Relaxed structures: Fm-3m SrO(100) on R-3c Ga2O3(0001)

5 cells of SrO(100) on 3 of Ga2O3(0001), with [001] along [1-210]; the film is strained by +0.6% and −3.2% in the plane and +0.9% along its normal. The learned potential PET-MAD placed the film on the substrate, for up to three pairs of terminations. DFT then relaxed up to 6 Å on each side of the interface, with the rest of the substrate held and the rest of the film rigid, and the same atoms of each slab alone.

The interface (48 Ga, 107 O and 35 Sr atoms), relaxed in r2SCAN+rVV10:
190
Lattice="4.9855 0 0 -2.4927 12.9527 0 0 0 48" pbc="T T F"
Ga 0 2.878 6.985
Ga 2.492 7.196 6.985
Ga 0 11.513 6.985
O 1.554 0.06 7.12
O 4.154 1.317 7.12
O 1.766 2.94 7.119
O 4.047 4.377 7.12
O 1.662 5.635 7.12
O -0.726 7.258 7.119
O 1.554 8.695 7.12
O -0.831 9.952 7.12
O 1.766 11.575 7.119
Ga 2.492 1.438 8.008
Ga -0.001 5.756 8.008
Ga 2.492 10.073 8.008
Ga 4.985 0 8.362
Ga 2.492 4.318 8.362
Ga -0.001 8.635 8.362
O 3.268 0.107 9.358
O 0.952 1.434 9.36
O 3.258 2.776 9.358
O 0.775 4.424 9.358
O 3.445 5.751 9.36
O 0.765 7.094 9.358
O 3.268 8.742 9.358
O 0.952 10.069 9.36
O -1.727 11.411 9.358
Ga -0.001 2.879 10.215
Ga 2.492 7.196 10.215
Ga -0.001 11.514 10.215
Ga 2.493 1.44 10.778
Ga 0 5.757 10.778
Ga 2.493 10.075 10.778
O 4.229 1.568 11.609
O 1.513 2.878 11.609
O -0.756 4.188 11.609
O 1.736 5.886 11.609
O -0.98 7.196 11.609
O 1.736 8.506 11.609
O -0.756 10.204 11.609
O 1.513 11.514 11.609
O -0.756 12.823 11.609
Ga 0 0 12.433
Ga 2.493 4.318 12.433
Ga 0 8.635 12.433
Ga 0 2.878 13.022
Ga 2.493 7.196 13.022
Ga 0 11.514 13.022
O 3.473 0 13.846
O 0.756 1.31 13.846
O 3.249 3.008 13.846
O 0.98 4.318 13.846
O 3.249 5.628 13.846
O 0.756 7.325 13.846
O -1.513 8.635 13.846
O 0.756 9.945 13.846
O -1.736 11.643 13.846
Ga 2.493 1.439 14.67
Ga 0 5.757 14.67
Ga 2.493 10.074 14.67
Ga 0 0 15.259
Ga 2.493 4.318 15.259
Ga 0 8.635 15.259
O 1.736 0.129 16.083
O 4.005 1.439 16.083
O 1.736 2.749 16.083
O -0.756 4.447 16.083
O 1.513 5.757 16.083
O -0.756 7.067 16.083
O 1.736 8.764 16.083
O -0.98 10.074 16.083
O 1.736 11.384 16.083
Ga 0 2.878 16.907
Ga 2.493 7.196 16.907
Ga 0 11.514 16.907
Ga 2.493 1.439 17.495
Ga 0 5.757 17.495
Ga 2.493 10.074 17.495
O 0.767 1.587 18.295
O 3.488 2.887 18.293
O 0.776 4.225 18.343
O 3.213 5.875 18.309
O 3.241 8.494 18.314
O 0.759 10.174 18.331
O -1.5 11.502 18.297
O 0.775 12.811 18.29
O 0.915 7.224 18.358
Ga 0.02 0.006 19.084
Ga 2.523 4.279 19.171
Ga -0.047 8.673 19.211
Ga 2.447 7.19 19.596
Ga 0.006 2.908 19.745
Ga 0.026 11.499 19.746
O 1.566 0.018 20.486
O 4.221 1.332 20.487
O 1.745 3.023 20.538
O 1.768 11.587 20.534
O 3.999 4.348 20.552
O -0.775 9.937 20.568
O 1.692 5.752 20.7
O -0.917 7.267 20.666
O 1.553 8.601 20.669
Ga 2.528 1.446 21.495
Ga -0.055 5.703 21.663
Ga 2.463 10.129 21.686
Ga 0.04 0 21.794
Ga 2.438 4.28 22.008
Ga -0.027 8.711 22.021
Ga 2.476 7.19 22.218
O 3.42 0.197 22.728
O 1.015 1.319 22.718
O 3.207 2.793 22.796
O 0.731 4.303 22.836
O 0.742 7.154 22.821
O 3.264 8.735 22.844
O -1.768 11.504 22.814
O 3.373 5.71 22.856
O 0.834 10.151 22.878
Ga -0.038 2.656 23.328
Ga -0.031 11.749 23.346
O -0.095 2.32 25.155
O -0.1 12.117 25.172
Sr 2.397 2.229 25.288
Sr -0.15 4.945 25.303
Sr 2.395 12.149 25.339
Sr 2.337 7.241 25.449
Sr -0.143 9.551 25.472
O 2.352 4.641 25.649
O 2.355 9.79 25.734
O -0.17 7.237 25.782
O 2.377 1.962 27.872
O 2.377 12.471 27.886
Sr -0.118 2.09 27.978
Sr 2.359 4.65 28.041
Sr -0.118 12.371 28.012
O -0.134 4.587 28.105
O 2.349 7.214 28.098
Sr 2.36 9.77 28.102
O -0.133 9.855 28.104
Sr -0.14 7.189 28.15
O -0.129 2.036 30.653
Sr 2.364 2.036 30.653
Sr -0.129 4.626 30.653
O 2.364 4.626 30.653
O -0.129 7.217 30.653
Sr 2.364 7.217 30.653
Sr -0.129 9.807 30.653
O 2.364 9.807 30.653
O -0.129 12.398 30.653
Sr 2.364 12.398 30.653
Sr -0.129 2.036 33.251
O 2.364 2.036 33.251
O -0.129 4.626 33.251
Sr 2.364 4.626 33.251
Sr -0.129 7.217 33.251
O 2.364 7.217 33.251
O -0.129 9.807 33.251
Sr 2.364 9.807 33.251
Sr -0.129 12.398 33.251
O 2.364 12.398 33.251
O -0.129 2.036 35.85
Sr 2.364 2.036 35.85
Sr -0.129 4.626 35.85
O 2.364 4.626 35.85
O -0.129 7.217 35.85
Sr 2.364 7.217 35.85
Sr -0.129 9.807 35.85
O 2.364 9.807 35.85
O -0.129 12.398 35.85
Sr 2.364 12.398 35.85
Sr -0.13 2.037 38.448
O 2.363 2.034 38.445
O -0.13 4.624 38.445
Sr 2.363 4.627 38.448
Sr -0.13 7.218 38.448
O 2.363 7.215 38.445
O -0.13 9.805 38.445
Sr 2.363 9.809 38.448
Sr -0.13 12.399 38.448
O 2.363 12.396 38.445
O -0.13 2.027 40.944
O 2.362 4.618 40.944
O -0.13 7.208 40.944
O 2.362 9.799 40.944
O -0.13 12.39 40.944
Sr 2.363 2.034 41.022
Sr -0.13 4.624 41.022
Sr 2.363 7.215 41.022
Sr -0.13 9.805 41.022
Sr 2.363 12.396 41.022

The strained slab of Fm-3m SrO(100) alone (35 O and 35 Sr atoms), relaxed in r2SCAN+rVV10:
70
Lattice="4.9855 0 0 -2.4927 12.9527 0 0 0 28.8" pbc="T T F"
Sr 2.351 2.031 6.648
Sr -0.142 4.622 6.648
Sr 2.351 7.212 6.648
Sr -0.142 9.803 6.648
Sr 2.351 12.393 6.648
O -0.141 2.029 6.711
O 2.351 4.62 6.711
O -0.141 7.21 6.711
O 2.351 9.801 6.711
O -0.141 12.391 6.711
Sr -0.141 2.032 9.214
O 2.351 2.031 9.188
O -0.141 4.622 9.188
Sr 2.351 4.622 9.214
Sr -0.141 7.213 9.214
O 2.351 7.213 9.188
O -0.141 9.803 9.188
Sr 2.351 9.803 9.214
Sr -0.141 12.394 9.214
O 2.351 12.393 9.188
O -0.141 2.033 11.801
Sr 2.352 2.033 11.801
Sr -0.141 4.623 11.801
O 2.352 4.623 11.801
O -0.141 7.214 11.801
Sr 2.352 7.214 11.801
Sr -0.141 9.805 11.801
O 2.352 9.805 11.801
O -0.141 12.395 11.801
Sr 2.352 12.395 11.801
Sr -0.141 2.033 14.4
O 2.352 2.033 14.4
O -0.141 4.623 14.4
Sr 2.352 4.623 14.4
Sr -0.141 7.214 14.4
O 2.352 7.214 14.4
O -0.141 9.805 14.4
Sr 2.352 9.805 14.4
Sr -0.141 12.395 14.4
O 2.352 12.395 14.4
O -0.141 2.033 16.999
Sr 2.352 2.033 16.999
Sr -0.141 4.623 16.999
O 2.352 4.623 16.999
O -0.141 7.214 16.999
Sr 2.352 7.214 16.999
Sr -0.141 9.805 16.999
O 2.352 9.805 16.999
O -0.141 12.395 16.999
Sr 2.352 12.395 16.999
Sr -0.141 2.034 19.597
O 2.351 2.031 19.593
O -0.142 4.621 19.593
Sr 2.351 4.625 19.597
Sr -0.141 7.215 19.597
O 2.351 7.212 19.593
O -0.142 9.802 19.593
Sr 2.351 9.806 19.597
Sr -0.141 12.396 19.597
O 2.351 12.393 19.593
O -0.142 2.025 22.092
O 2.351 4.615 22.092
O -0.142 7.206 22.092
O 2.351 9.796 22.092
O -0.142 12.387 22.092
Sr 2.351 2.031 22.171
Sr -0.142 4.621 22.171
Sr 2.351 7.212 22.171
Sr -0.142 9.802 22.171
Sr 2.351 12.393 22.171
